Relaxed structures from a DFT study of one W atom on free-standing monolayer GaSe with one Se vacancy in the upper face

They can include metastable forms and reference structures, such as a clean host or a free molecule. Learned potentials proposed many of the starting structures, and made any amorphous part.

A slab (Ga32Se31W), relaxed in r2SCAN+rVV10:
64
Lattice="15.0029 0 0 -7.5014 12.9929 0 0 0 19" pbc="T T F"
Se 15 0 7.045
Se -3.676 12.941 7.005
Se 3.67 12.941 7
Se -1.883 3.304 7.055
Se 1.876 3.298 7.061
Se -0.002 12.976 7.138
Se 5.63 3.265 7.187
Se 9.367 3.266 7.187
Se -0.002 6.49 7.184
Se 3.775 6.511 7.233
Se 7.499 6.53 7.208
Se 11.223 6.514 7.232
Se -1.879 9.721 7.153
Se 1.876 9.72 7.152
Se 5.676 9.788 7.286
Se 9.324 9.789 7.286
Ga 1.939 1.076 8.081
Ga 13.056 1.082 8.07
Ga 5.614 1.06 8.27
Ga 9.386 1.06 8.268
Ga -0.004 4.305 8.296
Ga 3.717 4.312 8.308
Ga 11.28 4.315 8.308
Ga -1.874 7.581 8.344
Ga 1.87 7.581 8.344
Ga -3.734 10.841 8.315
Ga -0.001 10.805 8.302
Ga 3.732 10.843 8.312
Ga 7.499 4.365 8.35
Ga 5.644 7.613 8.403
Ga 9.354 7.614 8.403
Ga 7.5 10.964 8.543
Ga 1.973 0.881 10.484
Ga 13.025 0.899 10.472
Ga 5.639 1.06 10.704
Ga 9.366 1.062 10.703
Ga -0.006 4.33 10.744
Ga 0 10.793 10.737
Ga 3.732 4.251 10.753
Ga 11.265 4.256 10.754
Ga 7.498 4.379 10.782
Ga -1.877 7.57 10.77
Ga 1.874 7.57 10.77
Ga 5.65 7.638 10.832
Ga 9.349 7.64 10.831
Ga -3.737 10.82 10.755
Ga 3.738 10.823 10.753
Ga 7.504 11.419 11.021
Se 3.776 0.013 11.888
Se 11.233 0.016 11.884
Se 5.624 3.219 11.899
Se 9.373 3.22 11.898
Se 3.73 6.436 11.911
Se 11.267 6.44 11.912
Se -0.001 6.483 11.916
Se -1.871 9.735 11.924
Se 1.873 9.736 11.923
Se -5.644 9.852 11.92
Se 5.644 9.853 11.918
Se 0.002 12.974 11.87
W -0.008 0.968 11.98
Se -1.73 3.104 11.973
Se 1.713 3.091 11.971
Se 7.5 6.514 12

A slab (Ga32Se31W), relaxed in r2SCAN+rVV10:
64
Lattice="15.0029 0 0 -7.5014 12.9929 0 0 0 19" pbc="T T F"
Se 14.985 0.006 7.05
Se 1.852 3.345 7.029
Se -5.586 9.707 7.044
Se 5.521 9.708 6.992
Se 3.719 6.514 7.149
Se -3.741 12.981 7.091
Se 7.504 0.025 7.244
Se 9.388 3.239 7.216
Se 5.624 3.252 7.197
Se -0.036 6.519 7.163
Se 7.496 6.486 7.194
Se 11.242 6.468 7.238
Se -1.896 9.759 7.192
Se 1.84 9.771 7.161
Se 11.297 0.037 7.294
Se 13.129 3.191 7.295
Ga 7.457 10.763 8.046
Ga 1.866 1.151 8.118
Ga 5.569 1.073 8.319
Ga 3.71 4.345 8.284
Ga 0.005 4.354 8.329
Ga 1.841 7.603 8.311
Ga 5.597 7.613 8.272
Ga 9.365 7.615 8.314
Ga -3.795 10.838 8.305
Ga 3.743 10.816 8.315
Ga 9.395 1.092 8.411
Ga 7.512 4.319 8.359
Ga 11.258 4.3 8.411
Ga -1.888 7.591 8.352
Ga -0.017 10.833 8.354
Ga 13.231 1.023 8.55
Ga 7.312 10.818 10.444
Ga 1.69 1.299 10.524
Ga 3.726 4.375 10.717
Ga 1.835 7.616 10.746
Ga 5.596 7.601 10.709
Ga 5.528 1.123 10.763
Ga 9.421 1.088 10.84
Ga 7.524 4.312 10.79
Ga 11.28 4.285 10.839
Ga -0.013 4.37 10.77
Ga -1.898 7.597 10.779
Ga 9.31 7.629 10.761
Ga -3.779 10.816 10.753
Ga -0.022 10.845 10.779
Ga 3.737 10.838 10.755
Ga 13.636 0.809 11.027
Se 7.416 0.026 11.923
Se -1.803 3.192 11.931
Se 1.888 3.3 11.906
Se 5.581 3.272 11.914
Se -0.019 6.528 11.936
Se 3.729 6.533 11.879
Se 7.46 6.515 11.902
Se 11.203 6.541 11.919
Se -1.901 9.766 11.926
Se 1.861 9.768 11.927
Se 5.635 9.751 11.883
Se 3.842 12.971 11.921
Se 9.377 3.249 12.008
Se -5.685 9.909 11.985
W -6.699 12.481 11.986
Se -4.029 12.928 11.972

A slab (Ga32Se31W), relaxed in r2SCAN+rVV10:
64
Lattice="15.0029 0 0 -7.5014 12.9929 0 0 0 19" pbc="T T F"
Se -1.886 3.334 7.001
Se -5.559 9.695 7.001
Se 7.487 12.986 7.042
Se -3.752 6.497 7.138
Se 5.567 9.707 7.059
Se 3.687 12.962 7.059
Se 7.458 0.007 7.233
Se 5.581 3.224 7.208
Se 9.342 3.237 7.186
Se 0.006 6.498 7.152
Se 3.734 6.457 7.233
Se 7.473 6.474 7.186
Se 1.864 9.739 7.181
Se -1.872 9.751 7.152
Se 3.67 0.015 7.285
Se 1.847 3.173 7.285
Ga 13.083 1.135 8.073
Ga 7.524 10.765 8.073
Ga 9.392 1.057 8.308
Ga -0.038 4.331 8.312
Ga 11.261 4.325 8.269
Ga -1.872 7.582 8.301
Ga 1.856 7.574 8.343
Ga 5.61 7.607 8.308
Ga 9.374 7.592 8.269
Ga -3.771 10.797 8.312
Ga -0.016 10.815 8.343
Ga 3.755 10.831 8.295
Ga 5.569 1.075 8.402
Ga 3.714 4.288 8.402
Ga 7.456 4.306 8.35
Ga 1.74 1.006 8.541
Ga 13.231 1.257 10.476
Ga 7.703 10.832 10.476
Ga 11.248 4.344 10.703
Ga -1.862 7.588 10.736
Ga 9.385 7.572 10.703
Ga 3.73 10.817 10.743
Ga 5.545 1.067 10.831
Ga 9.437 1.101 10.754
Ga -0.019 4.336 10.752
Ga 3.695 4.271 10.831
Ga 7.444 4.299 10.782
Ga 1.866 7.575 10.769
Ga 5.67 7.624 10.754
Ga -3.757 10.811 10.752
Ga -0.01 10.824 10.769
Ga 1.344 0.777 11.019
Se 7.545 0.005 11.91
Se 1.774 3.17 11.917
Se 9.385 3.256 11.899
Se 13.087 3.252 11.885
Se -3.751 6.498 11.869
Se -0.01 6.494 11.921
Se 3.776 6.534 11.91
Se 7.511 6.502 11.899
Se -1.884 9.739 11.921
Se 1.867 9.741 11.916
Se 9.358 9.71 11.885
Se -3.871 12.947 11.917
Se 5.594 3.231 11.999
Se 5.66 9.946 11.97
W 6.643 12.499 11.979
Se 3.94 12.924 11.97

A slab (Ga32Se31W, net moment 2 μB), relaxed in r2SCAN+rVV10:
64
Lattice="15.0029 0 0 -7.5014 12.9929 0 0 0 19" pbc="T T F"
W 5.263 12.196 6.419
Se 7.438 12.831 7.303
Se 1.893 3.35 7.582
Se -3.772 12.991 7.599
Se 9.396 3.214 7.722
Se 5.638 3.257 7.729
Se -0.026 6.505 7.723
Se 7.5 6.484 7.713
Se 3.739 6.552 7.711
Se -1.922 9.743 7.732
Se 5.529 9.745 7.716
Se 9.372 9.684 7.687
Se -0.023 12.967 7.717
Se -1.811 3.187 7.77
Se 11.247 6.42 7.766
Se 1.831 9.766 7.751
Se 3.823 12.974 8.256
Ga 3.751 4.39 8.845
Ga 5.589 1.061 8.857
Ga 11.293 4.25 8.934
Ga 0.054 4.346 8.907
Ga 7.525 4.332 8.885
Ga 5.634 7.527 8.906
Ga -1.904 7.571 8.897
Ga 1.828 7.582 8.9
Ga 9.379 7.552 8.899
Ga -0.063 10.81 8.928
Ga 7.507 10.819 8.863
Ga -3.808 10.854 8.857
Ga 9.155 1.173 9.02
Ga 13.53 1.119 9.054
Ga 2.477 1.509 9.059
Ga 3.664 10.622 9.132
Ga 14.324 0.646 11.329
Ga 5.51 1.063 11.307
Ga 7.553 4.315 11.318
Ga 3.756 4.381 11.288
Ga -1.94 7.566 11.322
Ga 1.801 7.573 11.341
Ga 5.623 7.612 11.342
Ga 9.331 7.607 11.331
Ga -3.896 10.889 11.288
Ga 7.197 11.136 11.341
Ga 1.736 1.281 11.355
Ga 11.35 4.143 11.365
Ga 0.018 4.298 11.354
Ga -0.111 10.808 11.367
Ga 9.359 0.992 11.454
Ga 3.619 10.776 11.556
Se 13.292 2.935 12.364
Se 5.627 3.256 12.406
Se 11.226 6.418 12.443
Se -2.038 9.75 12.45
Se 9.182 9.872 12.366
Se 3.75 12.96 12.434
Se 3.593 0.046 12.461
Se 9.393 3.207 12.517
Se -0.072 6.478 12.477
Se 3.732 6.539 12.455
Se 7.486 6.483 12.479
Se -0.136 12.974 12.5
Se 1.951 3.393 12.562
Se 1.697 9.674 12.581
Se 5.582 9.725 12.552

A slab (Ga32Se31W, net moment 2 μB), relaxed in r2SCAN+rVV10:
64
Lattice="15.0029 0 0 -7.5014 12.9929 0 0 0 19" pbc="T T F"
Se -1.947 3.413 6.967
Se 1.885 3.413 6.966
Se -3.732 12.966 7.057
Se -0.031 12.98 7.15
Se 3.67 12.966 7.057
Se 5.598 3.255 7.174
Se 9.342 3.255 7.174
Se -0.031 6.545 7.168
Se 3.75 6.542 7.171
Se 7.47 6.525 7.239
Se 11.191 6.542 7.17
Se -1.915 9.757 7.195
Se 1.852 9.757 7.194
Se 5.584 9.741 7.285
Se 9.357 9.741 7.282
Se -0.03 0.295 7.405
Ga -0.031 4.332 8.225
Ga 5.595 1.063 8.295
Ga 9.346 1.063 8.295
Ga 2.124 1.353 8.261
Ga 12.818 1.352 8.262
Ga 7.47 4.327 8.34
Ga 3.709 4.372 8.292
Ga 11.232 4.372 8.292
Ga -1.922 7.587 8.334
Ga 1.859 7.587 8.334
Ga -0.031 10.828 8.336
W 7.471 10.967 8.263
Ga 5.597 7.557 8.43
Ga 9.344 7.557 8.429
Ga -3.756 10.891 8.371
Ga 3.694 10.891 8.371
Ga 7.47 12.687 10.228
Ga 7.469 10.012 10.537
Ga 1.961 1.043 10.665
Ga 5.586 1.038 10.734
Ga 9.354 1.038 10.734
Ga 12.98 1.044 10.666
Ga -0.031 4.243 10.676
Ga 3.671 4.27 10.734
Ga 11.269 4.271 10.734
Ga 7.47 4.297 10.765
Ga -1.91 7.545 10.762
Ga 1.847 7.545 10.762
Ga -3.799 10.811 10.807
Ga -0.031 10.802 10.766
Ga 3.736 10.811 10.807
Ga 5.548 7.499 10.865
Ga 9.392 7.5 10.865
Se 1.81 3.169 11.891
Se 5.574 3.209 11.879
Se 9.366 3.209 11.878
Se 13.13 3.17 11.89
Se -0.031 6.418 11.858
Se -1.903 9.71 11.926
Se 1.84 9.71 11.926
Se -0.031 12.974 11.902
Se 3.668 6.409 11.962
Se 7.47 6.432 11.98
Se 11.272 6.41 11.962
Se 5.56 9.678 12.034
Se 9.38 9.678 12.033
Se -3.763 12.975 11.957
Se 3.701 12.975 11.956

A slab (Ga32Se31W), relaxed in r2SCAN+rVV10:
64
Lattice="15.0029 0 0 -7.5014 12.9929 0 0 0 19" pbc="T T F"
Se -0.002 0 6.87
Se -1.9 3.304 7.279
Se 1.897 3.304 7.28
Se -5.591 9.697 7.279
Se 5.587 9.697 7.279
Se -3.692 12.985 7.28
Se 3.689 12.985 7.278
Se 7.5 0.007 7.368
Se 5.629 3.251 7.358
Se 9.37 3.251 7.359
Se -0.002 6.486 7.364
Se 3.755 6.493 7.368
Se 7.5 6.491 7.358
Se 11.245 6.494 7.368
Se 1.883 9.75 7.365
Se -1.886 9.75 7.365
Ga 1.858 1.074 8.253
Ga 13.141 1.074 8.253
Ga 7.499 10.845 8.253
Ga 5.622 1.087 8.514
Ga 9.377 1.086 8.514
Ga -0.002 4.295 8.503
Ga 3.751 4.327 8.514
Ga 7.499 4.332 8.519
Ga 11.249 4.327 8.514
Ga -1.874 7.581 8.511
Ga 1.871 7.581 8.512
Ga 5.629 7.579 8.514
Ga 9.37 7.58 8.514
Ga -3.784 10.846 8.503
Ga -0.002 10.825 8.511
Ga 3.78 10.846 8.503
W 15.001 0 9.633
Ga 5.607 1.092 10.947
Ga 9.393 1.091 10.947
Ga -0.002 4.283 10.943
Ga 3.748 4.312 10.947
Ga 7.499 4.332 10.947
Ga 11.252 4.312 10.947
Ga -1.874 7.581 10.937
Ga 1.87 7.581 10.937
Ga 5.64 7.59 10.947
Ga 9.358 7.59 10.947
Ga -0.002 10.824 10.937
Ga -3.795 10.852 10.943
Ga 3.791 10.852 10.943
Ga 1.706 0.986 11.119
Ga 13.294 0.986 11.12
Ga 7.5 11.022 11.12
Se 3.736 0.01 12.129
Se 7.5 0.005 12.083
Se 11.263 0.01 12.13
Se 1.876 3.233 12.129
Se 9.373 3.25 12.108
Se 13.124 3.233 12.13
Se 5.627 3.25 12.11
Se -0.002 6.478 12.08
Se 3.753 6.494 12.083
Se 7.5 6.494 12.11
Se 11.246 6.494 12.083
Se -1.894 9.755 12.079
Se 1.89 9.755 12.079
Se 5.639 9.751 12.129
Se 9.361 9.751 12.13

A slab (Ga32Se31W, net moment 2 μB), relaxed in r2SCAN+rVV10:
64
Lattice="15.0029 0 0 -7.5014 12.9929 0 0 0 19" pbc="T T F"
Se -1.896 3.478 6.746
Se 3.76 12.938 6.746
Se -7.452 12.957 6.746
Se 1.922 3.276 6.81
Se 0.036 6.535 6.849
Se 11.236 6.514 6.809
Se -1.845 9.705 6.787
Se -3.695 12.978 6.779
Se 5.634 3.242 6.885
Se 0.04 12.985 6.927
Se 9.362 3.202 6.963
Se 3.829 6.53 7.005
Se 7.427 6.507 7
Se 1.901 9.719 7.07
Se 9.308 9.776 7.131
Se 5.793 9.772 7.215
Ga 13.228 1.308 7.58
Ga 1.898 1.067 7.94
Ga 5.62 1.071 8.021
Ga 0.073 4.367 7.97
Ga 11.199 4.397 8.037
Ga -1.881 7.571 8.011
Ga -3.646 10.848 7.989
Ga 9.472 1.001 8.097
Ga 3.763 4.31 8.063
Ga 7.471 4.312 8.097
Ga 1.893 7.479 8.146
Ga 9.39 7.49 8.066
Ga -0.085 10.83 8.081
Ga 3.675 10.767 8.2
Ga 5.625 7.58 8.351
W 5.729 12.095 8.703
Ga 7.806 10.547 8.872
Ga 12.569 0.881 10.363
Ga 1.923 0.979 10.436
Ga -0.01 4.246 10.392
Ga -3.722 10.795 10.403
Ga 5.604 1.044 10.452
Ga 3.716 4.266 10.497
Ga 7.453 4.303 10.523
Ga 11.201 4.325 10.468
Ga -1.895 7.527 10.458
Ga 9.344 7.475 10.482
Ga -0.017 10.751 10.495
Ga 7.426 12.591 10.468
Ga 9.401 0.963 10.579
Ga 1.879 7.52 10.558
Ga 5.589 7.649 10.807
Ga 4.407 11.02 10.817
Se 9.074 9.882 11.054
Se 13.097 3.057 11.428
Se 2.001 9.784 11.403
Se 1.813 3.122 11.586
Se 9.355 3.202 11.615
Se -0.055 6.392 11.616
Se -1.923 9.67 11.649
Se -3.744 12.924 11.626
Se -0.052 12.936 11.623
Se 5.59 3.181 11.656
Se 3.68 6.362 11.737
Se 7.53 6.427 11.742
Se 11.249 6.472 11.671
Se 11.092 0.024 12.115
Se 5.546 9.537 12.254

A slab (Ga32Se31W, net moment 2 μB), relaxed in r2SCAN+rVV10:
64
Lattice="15.0029 0 0 -7.5014 12.9929 0 0 0 19" pbc="T T F"
Se 10.955 0.036 6.737
Se 3.736 6.486 7.13
Se -1.86 9.672 7.142
Se 1.877 3.198 7.192
Se 5.582 3.26 7.198
Se 9.309 3.276 7.213
Se -0.017 6.413 7.231
Se 11.283 6.42 7.157
Se 7.49 6.539 7.156
Se -3.803 12.958 7.184
Se -0.107 12.982 7.198
Se 13.089 3.097 7.31
Se 1.877 9.739 7.293
Se 5.711 9.874 7.5
Se 9.377 9.727 7.599
Se 7.466 12.78 7.58
Ga 12.834 0.802 8.137
Ga 3.747 11.053 8.182
Ga 5.53 1.088 8.346
Ga 9.325 1.057 8.261
Ga 7.434 4.391 8.344
Ga 1.888 7.515 8.345
Ga 5.58 7.586 8.33
Ga -0.053 10.809 8.337
Ga 0.016 4.221 8.372
Ga 3.711 4.346 8.352
Ga 11.226 4.282 8.361
Ga 9.426 7.412 8.391
Ga -1.886 7.531 8.359
Ga -3.59 10.845 8.398
Ga 1.88 1.074 8.482
Ga 8.214 10.468 9.606
W 6.036 11.685 9.605
Ga 9.313 1.089 10.735
Ga 5.589 7.567 10.733
Ga 5.588 1.103 10.772
Ga 0.039 4.208 10.793
Ga 11.244 4.266 10.787
Ga 3.742 4.363 10.802
Ga 7.445 4.408 10.774
Ga 9.438 7.408 10.818
Ga -1.867 7.522 10.802
Ga 1.903 7.503 10.764
Ga -3.554 10.84 10.828
Ga -0.03 10.808 10.757
Ga 3.704 11.073 10.843
Ga 12.785 0.782 10.858
Ga 2.049 1.099 10.966
Ga 7.618 12.735 11.126
Se 5.771 9.891 11.525
Se -5.589 9.744 11.649
Se 13.133 3.014 11.827
Se 1.923 9.744 11.805
Se 5.616 3.267 11.939
Se 9.308 3.26 11.887
Se 0.011 6.412 11.922
Se -0.046 12.989 11.874
Se 1.922 3.27 12.05
Se -3.688 6.394 12.021
Se 3.764 6.518 11.992
Se 7.47 6.544 11.99
Se -1.788 9.662 12.025
Se -3.621 12.959 12.084
Se 10.932 0.084 12.263

A slab (Ga32Se31W, net moment 2 μB), relaxed in r2SCAN+rVV10:
64
Lattice="15.0029 0 0 -7.5014 12.9929 0 0 0 19" pbc="T T F"
Se 0.531 0.028 6.594
Se -3.458 12.938 7.044
Se 1.917 3.418 7.157
Se -3.659 6.373 7.245
Se -1.754 9.656 7.2
Se 5.676 3.239 7.3
Se 13.113 3.215 7.318
Se 7.498 6.452 7.316
Se 0.032 6.448 7.365
Se 3.832 6.559 7.393
Se -5.536 9.595 7.363
Se 1.859 9.697 7.401
Se 0.195 12.959 7.396
Se 9.447 3.174 7.464
Se 5.492 9.761 7.459
Se 3.96 12.793 7.55
W 6.499 12.067 8.03
Ga 2.148 1.162 8.107
Ga -3.587 10.807 8.269
Ga 5.736 1.055 8.415
Ga 3.788 4.352 8.442
Ga 9.48 7.389 8.398
Ga 0.005 4.269 8.477
Ga 7.51 4.312 8.513
Ga -1.86 7.543 8.453
Ga 1.892 7.537 8.548
Ga -0.001 10.767 8.523
Ga 11.325 4.313 8.565
Ga 5.713 7.586 8.625
Ga 9.472 1.059 8.691
Ga 13.031 1.327 8.823
Ga 3.631 10.655 8.78
Ga 8.108 10.531 9.169
Ga 7.076 12.794 10.32
Ga 1.791 1.041 10.549
Ga -3.738 10.827 10.681
Ga 5.545 1.057 10.845
Ga 9.342 7.463 10.808
Ga -0.076 4.26 10.928
Ga 3.699 4.295 10.871
Ga 7.451 4.333 10.945
Ga -1.93 7.559 10.893
Ga 11.25 4.347 11.019
Ga 1.844 7.548 10.976
Ga -0.08 10.765 10.961
Ga 9.309 1.015 11.115
Ga 5.599 7.676 11.068
Ga 3.718 10.714 11.211
Ga 12.734 1.247 11.263
Se 9.059 9.889 11.321
Se 1.814 3.084 11.93
Se -3.93 12.954 11.865
Se 5.562 3.2 12.041
Se -0.063 6.446 12.05
Se -2.03 9.724 12.044
Se 9.331 3.253 12.119
Se 3.704 6.413 12.088
Se 7.508 6.492 12.107
Se 11.196 6.554 12.115
Se -0.163 12.944 12.109
Se 1.711 9.666 12.21
Se 5.597 9.739 12.242
Se -1.91 3.379 12.362
Se 3.563 12.914 12.406

A slab (Ga32Se31W, net moment 2 μB), relaxed in r2SCAN+rVV10:
64
Lattice="15.0029 0 0 -7.5014 12.9929 0 0 0 19" pbc="T T F"
Se 7.455 12.964 6.018
W 6.597 12.473 8.017
Se 5.6 3.235 8.122
Se 5.619 9.935 8.086
Se 3.91 12.894 8.086
Se 7.543 0.012 8.207
Se 1.764 3.148 8.196
Se 9.392 3.275 8.201
Se -1.939 3.381 8.181
Se 0.003 6.515 8.17
Se 3.78 6.529 8.207
Se 7.53 6.499 8.201
Se -5.546 9.627 8.181
Se -1.86 9.741 8.17
Se 1.845 9.729 8.154
Se -3.895 12.95 8.197
Se -3.744 6.502 8.253
Ga 1.262 0.731 9.001
Ga 5.543 1.07 9.281
Ga 9.466 1.113 9.331
Ga 3.697 4.268 9.281
Ga 7.459 4.308 9.333
Ga -0.01 4.375 9.344
Ga 1.868 7.588 9.336
Ga 5.695 7.644 9.331
Ga -3.72 10.799 9.344
Ga 0.002 10.82 9.336
Ga 3.697 10.798 9.332
Ga 13.294 1.359 9.421
Ga 11.233 4.371 9.428
Ga 9.4 7.546 9.428
Ga -1.849 7.596 9.374
Ga 7.821 10.837 9.422
Ga 1.807 1.045 11.456
Ga 5.593 1.092 11.713
Ga 3.741 4.3 11.713
Ga 9.459 1.074 11.772
Ga -0.036 4.319 11.777
Ga 7.49 4.325 11.769
Ga -1.868 7.585 11.813
Ga 1.85 7.578 11.764
Ga 5.658 7.657 11.772
Ga -3.781 10.804 11.777
Ga -0.014 10.808 11.764
Ga 3.733 10.819 11.774
Ga 13.426 0.834 11.87
Ga 11.293 4.284 11.855
Ga 9.356 7.641 11.855
Ga 7.436 11.208 11.871
Se 3.633 0.032 12.807
Se 1.844 3.133 12.808
Se 7.5 0.014 12.853
Se 5.604 3.237 12.908
Se 9.365 3.231 12.941
Se 3.76 6.49 12.853
Se 7.479 6.497 12.94
Se 1.861 9.738 12.935
Se 5.637 9.813 12.933
Se 3.815 12.971 12.933
Se -1.811 3.145 12.98
Se -3.745 6.501 12.971
Se 0.007 6.48 12.957
Se -1.887 9.762 12.958
Se -5.683 9.853 12.982

A slab (Ga32Se31W, net moment 2 μB), relaxed in r2SCAN+rVV10:
64
Lattice="15.0029 0 0 -7.5014 12.9929 0 0 0 19" pbc="T T F"
Se 10.98 0.085 6.682
Se 5.555 9.476 6.691
Se 0.138 0.081 6.806
W 5.511 11.853 7.101
Se 5.596 3.234 7.427
Se 1.835 3.227 7.521
Se 9.368 3.277 7.471
Se -3.752 6.5 7.512
Se -0.016 6.494 7.503
Se 3.701 6.465 7.51
Se 7.518 6.482 7.471
Se -1.89 9.738 7.503
Se -3.792 12.974 7.521
Se -0.056 12.97 7.51
Se 13.118 3.116 7.602
Se 1.967 9.803 7.597
Se 9.252 9.81 7.605
Ga 9.463 1.025 8.451
Ga 5.616 7.688 8.455
Ga 1.729 1.001 8.593
Ga 5.582 1.101 8.641
Ga 3.741 4.29 8.641
Ga 7.455 4.308 8.609
Ga 13.233 0.837 8.73
Ga -0.035 4.325 8.679
Ga 11.262 4.314 8.655
Ga -1.877 7.582 8.675
Ga 1.85 7.606 8.668
Ga 9.363 7.601 8.655
Ga -3.777 10.806 8.679
Ga 0.006 10.798 8.668
Ga 7.334 11.052 8.727
Ga 3.908 10.918 8.81
Ga 9.541 1.04 10.95
Ga 7.46 4.307 11.03
Ga 5.669 7.739 10.952
Ga 1.435 0.836 11.087
Ga 5.564 1.106 11.064
Ga 3.738 4.271 11.063
Ga 11.276 4.326 11.08
Ga 0.004 4.358 11.106
Ga -1.859 7.592 11.117
Ga 1.863 7.605 11.093
Ga 9.384 7.6 11.08
Ga -3.728 10.822 11.105
Ga 0.013 10.808 11.093
Ga 13.464 1.046 11.18
Ga 3.778 10.84 11.234
Ga 7.63 11.117 11.179
Se 7.565 0.042 12.104
Se 9.373 3.202 12.127
Se 3.816 6.533 12.106
Se 7.46 6.514 12.129
Se 3.616 0.021 12.16
Se 1.826 3.128 12.16
Se 11.412 0.06 12.271
Se -1.836 3.241 12.281
Se 5.616 3.244 12.264
Se 0.019 6.508 12.287
Se 11.25 6.496 12.258
Se 1.874 9.747 12.318
Se -5.614 9.782 12.282
Se -1.859 9.76 12.288
Se 5.756 9.845 12.28

A slab (Ga32Se31W), relaxed in r2SCAN+rVV10:
64
Lattice="15.0029 0 0 -7.5014 12.9929 0 0 0 19" pbc="T T F"
Se 7.507 12.934 5.983
Se 1.827 3.221 6.126
Se -0.021 6.588 6.081
Se -3.696 12.983 6.097
Se 7.54 0.031 6.237
Se 11.308 0.015 6.244
Se 7.459 6.455 6.237
Se 11.221 6.482 6.237
Se 5.567 9.681 6.188
Se 9.36 9.698 6.169
Se -1.876 9.773 6.153
Se 1.87 9.777 6.178
Se 13.135 3.224 6.252
Se 5.565 3.261 6.313
Se 9.361 3.252 6.287
Se 3.688 6.424 6.302
Ga 1.852 0.995 7.194
Ga 0.011 4.425 7.226
Ga 7.461 10.83 7.236
Ga -1.887 7.614 7.305
Ga 1.83 7.622 7.349
Ga -3.768 10.838 7.281
Ga -0.003 10.842 7.35
Ga 13.261 1.015 7.378
Ga 5.621 1.064 7.379
Ga 9.429 1.075 7.413
Ga 7.459 4.316 7.446
Ga 11.272 4.313 7.382
Ga 5.577 7.534 7.393
Ga 9.323 7.562 7.378
Ga 3.74 10.826 7.369
Ga 3.622 4.251 7.523
Ga 1.924 1.05 9.655
Ga 0.196 4.769 9.653
Ga -1.936 7.691 9.734
Ga -3.8 10.843 9.704
Ga 7.377 10.984 9.692
Ga 13.717 0.627 9.786
Ga 5.619 1.08 9.812
Ga 9.518 1.089 9.839
Ga 11.274 4.366 9.817
Ga 5.533 7.492 9.82
Ga 9.268 7.603 9.811
Ga 1.856 7.675 9.792
Ga 3.759 10.847 9.801
Ga -0.007 10.868 9.786
Ga 7.401 4.301 9.878
Ga 3.156 3.98 9.955
Se 11.496 0.018 10.922
Se 3.605 6.385 10.893
Se -3.768 6.552 10.937
Se 5.626 9.735 10.909
Se -1.939 9.821 10.915
Se 9.262 9.866 10.859
Se -3.817 12.948 10.907
Se 7.556 0.031 10.951
W 0.839 2.816 11.033
Se -1.633 2.996 10.958
Se 5.442 3.222 10.953
Se 9.421 3.26 10.992
Se 7.437 6.482 11.013
Se -0.092 6.715 10.984
Se 1.87 9.814 10.974
Se 1.802 3.145 13.017

A slab (Ga32Se31W), relaxed in r2SCAN+rVV10:
64
Lattice="15.0029 0 0 -7.5014 12.9929 0 0 0 19" pbc="T T F"
Se -5.523 9.618 6.967
Se -3.607 12.938 6.968
Se 1.857 3.299 7.057
Se 5.558 9.708 7.057
Se 5.613 3.24 7.176
Se 9.379 3.228 7.238
Se 11.257 6.441 7.171
Se -0.013 6.476 7.195
Se 3.72 6.495 7.151
Se 7.485 6.484 7.176
Se -1.854 9.713 7.169
Se 1.87 9.738 7.197
Se 0.034 12.988 7.171
Se 13.108 3.252 7.284
Se 3.721 12.979 7.283
Se -7.26 12.834 7.417
Ga -3.77 10.819 8.226
Ga 5.637 1.045 8.294
W 13.231 1.003 8.262
Ga 2.236 1.187 8.266
Ga 3.712 4.333 8.296
Ga 7.476 4.327 8.341
Ga -1.896 7.555 8.336
Ga 1.856 7.571 8.338
Ga 5.588 7.583 8.296
Ga 9.398 7.56 8.293
Ga 7.576 10.435 8.266
Ga -0.006 10.828 8.336
Ga 9.337 1.089 8.429
Ga 0.046 4.314 8.37
Ga 11.21 4.334 8.428
Ga 3.773 10.768 8.371
Ga 14.724 0.141 10.228
Ga 12.411 1.478 10.538
Ga 5.531 1.063 10.736
Ga 1.883 1.195 10.67
Ga 3.687 4.338 10.736
Ga 5.572 7.603 10.736
Ga 9.33 7.642 10.735
Ga 7.391 10.734 10.67
Ga -3.846 10.863 10.678
Ga -0.042 4.316 10.807
Ga 7.452 4.341 10.765
Ga -1.925 7.585 10.764
Ga 1.835 7.583 10.768
Ga -0.047 10.838 10.764
Ga 3.727 10.843 10.807
Ga 9.263 1.075 10.864
Ga 11.186 4.403 10.863
Se 3.648 0.001 11.894
Se 5.562 3.242 11.879
Se -0.047 6.509 11.926
Se 3.716 6.497 11.903
Se 7.459 6.527 11.879
Se -1.963 9.775 11.86
Se 1.825 9.75 11.925
Se 9.307 9.803 11.894
Se 1.849 3.266 11.959
Se 9.301 3.273 11.98
Se 13.066 3.303 12.033
Se 11.184 6.575 11.964
Se 5.58 9.73 11.96
Se -0.12 12.983 11.964
Se 3.656 12.991 12.032
